Relaxed surfaces of TaCuO3 (C2/m)

Miller indices refer to the conventional cell with roughly a = 9.5 Å, b = 8.4 Å, c = 6.8 Å, beta = 90.9°. A slab's termination, or an adsorbate's site, needn't be the most stable one. Unless it was free, the lattice is the bulk crystal's, which may come from another functional.

A (11-1) slab (12 Cu, 36 O and 12 Ta atoms), relaxed in r2SCAN+U with the first 24 atoms held:
60
Lattice="6.3857 0 0 0.7639 9.3287 0 0 0 29.4226" pbc="T T F"
Cu 4.891 5.036 12.053
O 0.998 8.305 12.069
Cu 0.899 0.566 12.75
O 5.557 6.626 12.734
O 1.614 2.124 13.339
Ta 1.222 6.594 13.327
O 4.873 9.038 13.286
O 2.939 7.103 13.863
Cu 4.845 1.307 13.987
O 1.072 4.883 14.066
O 5.508 2.961 14.629
Ta 4.691 7.505 14.625
Ta 1.156 3.074 14.797
O 6.725 7.618 14.793
O 4.775 5.696 15.357
Cu 1.002 9.272 15.435
O 2.908 3.476 15.56
O 0.975 1.541 16.136
Ta 4.625 3.985 16.096
O 4.233 8.455 16.084
Cu 4.184 0.684 16.673
O 6.676 3.953 16.689
O 4.849 2.274 17.353
Cu 0.956 5.543 17.369
O 0.982 2.678 7.926
Cu 1.503 4.436 8.379
O 2.113 6.138 8.811
O 4.641 3.885 9.209
O 1.681 9.077 9.159
Ta 1.122 1.615 9.374
Cu 5.467 5.495 9.593
O 2.815 1.891 9.954
O 6.181 7.201 10.052
Ta 1.817 7.347 10.108
Ta 4.507 2.635 10.548
O 4.881 0.64 10.654
O 6.543 2.545 10.737
O 3.585 7.871 10.834
Cu 0.902 4.266 11.064
O 1.719 5.892 11.541
Ta 5.312 8.32 11.454
O 4.029 3.399 12.109
O 1.818 7.18 17.313
O 4.128 4.687 17.881
Ta 0.535 2.259 17.969
Cu 4.945 6.313 18.358
O 2.262 2.708 18.589
O 5.69 8.034 18.685
O 0.202 0.61 18.769
Ta 1.34 7.944 18.875
Ta 4.03 3.232 19.315
O 6.052 3.378 19.371
O 3.032 8.688 19.468
Cu 6.766 5.084 19.829
Ta 4.726 8.964 20.048
O 1.206 6.694 20.214
O 4.167 1.502 20.263
O 3.735 4.441 20.611
Cu 4.344 6.143 21.044
O 4.865 7.901 21.497

A (111) slab (12 Cu, 36 O and 12 Ta atoms), relaxed in r2SCAN+U:
60
Lattice="6.3857 0 0 -0.6512 9.2598 0 0 0 28.7135" pbc="T T F"
O 0.647 8.675 7.78
Cu 5.666 7.443 8.117
O 4.826 3.378 8.282
O 4.318 6.281 8.637
O 0.794 2.127 8.904
O 3.471 1.003 8.996
Ta 5.18 1.773 9.231
Ta 1.699 0.285 9.313
Ta 4.674 4.821 9.611
O 0.263 4.771 9.659
O 6.032 0.085 9.805
Cu 0.974 6.482 9.863
O 2.933 3.985 10.09
O 1.604 8.143 10.473
Ta 1.295 3.301 10.573
O 5.369 2.772 10.798
O 1.615 1.535 11.262
Cu 4.773 8.645 11.412
O 4.693 5.478 11.507
Cu 0.935 7.554 12.089
O 1.017 4.087 12.253
Cu 4.776 2.046 12.384
Cu 0.906 0.738 12.849
O 4.058 7.827 12.927
Ta 4.607 5.949 13.311
O 0.23 6.568 13.491
O 2.89 5.365 13.807
O 4.127 1.314 13.896
Ta 1.122 4.604 14.106
O 5.452 4.393 14.244
O -0.425 9.182 14.47
Ta 3.905 8.97 14.607
O 1.552 3.001 14.818
O 2.136 8.21 14.906
O 4.797 7.007 15.222
Ta 0.42 7.626 15.403
O 0.969 5.748 15.786
Cu 4.772 3.577 15.864
Cu 0.902 2.269 16.329
O 4.661 0.228 16.46
Cu 4.091 6.021 16.625
O 0.334 8.097 17.206
Cu 0.254 4.929 17.301
O 4.064 2.78 17.452
O 0.31 1.543 17.916
Ta 4.383 1.014 18.141
O 3.423 5.432 18.24
O 2.745 0.33 18.624
O 6.032 4.23 18.908
Cu 4.053 7.093 18.85
Ta 0.353 8.754 19.103
O 4.764 8.804 19.055
Ta 3.979 4.03 19.4
Ta 0.498 2.542 19.483
O 2.207 3.312 19.718
O 4.885 2.188 19.809
O 0.709 7.294 20.076
O 0.852 0.937 20.431
Cu 5.746 6.132 20.597
O 4.38 4.9 20.933
